Relaxed structures: F-43m ZnS(110) on P-3m1 CaI2(0001)

4 cells of ZnS(110) on 5 of CaI2(0001), with [1-10] along [1-100]; the film is strained by +4.1% and +2.0% in the plane and −2.2% along its normal. The learned potential PET-MAD placed the film on the substrate, for up to three pairs of terminations. DFT then relaxed up to 6 Å on each side of the interface, with the rest of the substrate held and the rest of the film rigid, and the same atoms of each slab alone.

The interface (15 Ca, 30 I, 40 S and 40 Zn atoms), relaxed in r2SCAN+rVV10:
125
Lattice="0 7.7468 0 -11.1816 -3.8734 0 0 0 51.2" pbc="T T F"
I -8.947 -2.585 6.885
I -6.711 1.289 6.885
I -2.238 1.289 6.885
I -4.475 5.162 6.885
I -0.002 5.162 6.885
Ca -8.949 -0.005 8.651
Ca -4.476 -0.005 8.651
Ca -6.713 3.868 8.651
Ca -2.24 3.868 8.651
Ca -0.004 7.742 8.651
I -6.71 -1.291 10.428
I -8.946 2.583 10.428
I -4.473 2.583 10.428
I -0.001 2.583 10.428
I -2.237 6.456 10.428
I -8.945 -2.582 13.892
I -6.709 1.291 13.892
I -2.236 1.291 13.892
I -4.473 5.165 13.892
I 0 5.165 13.892
Ca -8.945 0 15.671
Ca -4.473 0 15.671
Ca 0 0 15.671
Ca -6.709 3.873 15.671
Ca -2.236 3.873 15.671
I -6.709 -1.291 17.45
I -8.945 2.582 17.45
I -4.473 2.582 17.45
I 0 2.582 17.45
I -2.236 6.456 17.45
I -11.139 1.32 20.836
I -4.492 5.231 20.832
I -8.958 -2.558 20.864
I -2.239 1.243 20.852
I -6.691 1.261 20.874
Ca -2.237 3.896 22.511
Ca -8.942 0.016 22.647
Ca -11.172 3.866 22.647
Ca -6.705 3.884 22.581
Ca -4.459 -0.002 22.692
I -4.44 2.635 24.285
I -0.067 2.609 24.325
I -6.74 -1.304 24.448
I -8.887 2.599 24.384
I -2.2 6.418 24.438
S -10.276 -3.223 27.464
S -4.684 0.649 27.461
S -10.271 0.658 27.465
S -4.683 4.534 27.47
Zn -5.758 -1.281 27.953
Zn -5.729 2.592 27.975
Zn -0.145 2.593 27.969
Zn -0.157 6.464 27.958
Zn -3.308 0.649 29.315
Zn -8.897 0.657 29.32
Zn -8.898 4.519 29.318
Zn -3.307 4.528 29.321
S -7.546 -1.285 29.387
S -7.533 2.589 29.393
S -1.951 2.588 29.386
S -1.949 6.462 29.391
S -10.322 -3.227 31.237
S -10.321 0.648 31.235
S -4.73 0.647 31.234
S -4.729 4.52 31.237
Zn -6.102 -1.29 31.257
Zn -6.096 2.584 31.263
Zn -0.508 2.584 31.258
Zn -0.506 6.457 31.262
S -7.542 -1.295 33.096
Zn -8.905 0.642 33.097
Zn -3.314 0.642 33.097
S -7.542 2.579 33.096
S -1.951 2.579 33.096
Zn -8.905 4.515 33.097
Zn -3.314 4.515 33.097
S -1.951 6.452 33.096
S -10.338 -3.232 34.954
Zn -6.109 -1.295 34.954
S -10.338 0.642 34.954
S -4.747 0.642 34.954
Zn -6.109 2.578 34.954
Zn -0.518 2.579 34.954
S -4.747 4.515 34.954
Zn -0.518 6.452 34.954
S -7.542 -1.295 36.811
Zn -8.905 0.642 36.812
Zn -3.314 0.642 36.812
S -7.542 2.579 36.811
S -1.951 2.579 36.811
Zn -8.905 4.515 36.812
Zn -3.314 4.515 36.812
S -1.951 6.452 36.811
S -10.338 -3.232 38.669
Zn -6.109 -1.295 38.669
S -10.338 0.642 38.669
S -4.747 0.642 38.669
Zn -6.109 2.578 38.669
Zn -0.518 2.579 38.669
S -4.747 4.515 38.669
Zn -0.518 6.452 38.669
S -7.526 -1.288 40.538
Zn -8.895 0.649 40.499
Zn -3.304 0.649 40.499
S -7.526 2.585 40.538
S -1.935 2.585 40.538
Zn -8.895 4.522 40.499
Zn -3.304 4.522 40.499
S -1.935 6.459 40.538
S -10.336 -3.22 42.378
S -10.336 0.654 42.378
S -4.745 0.654 42.378
S -4.745 4.527 42.378
Zn -6.104 -1.283 42.454
Zn -6.104 2.59 42.454
Zn -0.513 2.591 42.454
Zn -0.513 6.464 42.454
Zn -8.52 0.658 43.776
Zn -2.929 0.658 43.776
Zn -8.52 4.532 43.776
Zn -2.929 4.532 43.776
S -7.481 -1.28 44.316
S -7.481 2.594 44.316
S -1.89 2.594 44.316
S -1.89 6.467 44.316

The strained slab of F-43m ZnS(110) alone (40 S and 40 Zn atoms), relaxed in r2SCAN+rVV10:
80
Lattice="0 7.7468 0 -11.1816 -3.8734 0 0 0 30.24" pbc="T T F"
S -10.276 -3.216 6.689
S -10.276 0.658 6.69
S -4.686 0.658 6.688
S -4.686 4.531 6.689
Zn -5.724 -1.278 7.228
Zn -5.725 2.595 7.227
Zn -0.134 2.595 7.227
Zn -0.134 6.469 7.228
Zn -8.898 0.654 8.547
Zn -3.308 0.654 8.547
Zn -8.899 4.527 8.548
Zn -3.308 4.527 8.547
S -7.541 -1.284 8.625
S -7.541 2.59 8.625
S -1.951 2.59 8.625
S -1.95 6.463 8.626
S -10.321 -3.224 10.466
Zn -6.098 -1.288 10.5
S -10.321 0.649 10.466
S -4.73 0.649 10.466
Zn -6.099 2.585 10.5
Zn -0.508 2.586 10.5
S -4.73 4.522 10.466
Zn -0.507 6.46 10.5
S -7.542 -1.295 12.333
Zn -8.905 0.642 12.334
Zn -3.314 0.642 12.334
S -7.542 2.579 12.333
S -1.951 2.579 12.333
Zn -8.905 4.515 12.334
Zn -3.314 4.515 12.334
S -1.951 6.452 12.333
S -10.338 -3.232 14.191
Zn -6.109 -1.295 14.191
S -10.338 0.642 14.191
S -4.747 0.642 14.191
Zn -6.109 2.578 14.191
Zn -0.518 2.579 14.191
S -4.747 4.515 14.191
Zn -0.518 6.452 14.191
S -7.542 -1.295 16.048
Zn -8.905 0.642 16.049
Zn -3.314 0.642 16.049
S -7.542 2.579 16.048
S -1.951 2.579 16.048
Zn -8.905 4.515 16.049
Zn -3.314 4.515 16.049
S -1.951 6.452 16.048
S -10.338 -3.232 17.905
Zn -6.109 -1.295 17.906
S -10.338 0.642 17.905
S -4.747 0.642 17.905
Zn -6.109 2.578 17.906
Zn -0.518 2.579 17.906
S -4.747 4.515 17.905
Zn -0.518 6.452 17.906
Zn -8.895 0.649 19.736
Zn -3.304 0.649 19.736
Zn -8.895 4.522 19.736
Zn -3.304 4.522 19.736
S -7.526 -1.288 19.775
S -7.526 2.585 19.775
S -1.935 2.585 19.775
S -1.935 6.459 19.775
S -10.336 -3.22 21.615
S -10.336 0.654 21.615
S -4.745 0.654 21.615
S -4.745 4.527 21.615
Zn -6.104 -1.283 21.691
Zn -6.104 2.59 21.691
Zn -0.513 2.591 21.691
Zn -0.513 6.464 21.691
Zn -8.52 0.658 23.013
Zn -2.929 0.658 23.013
Zn -8.52 4.532 23.013
Zn -2.929 4.532 23.013
S -7.481 -1.28 23.552
S -7.481 2.594 23.552
S -1.89 2.594 23.552
S -1.89 6.467 23.552
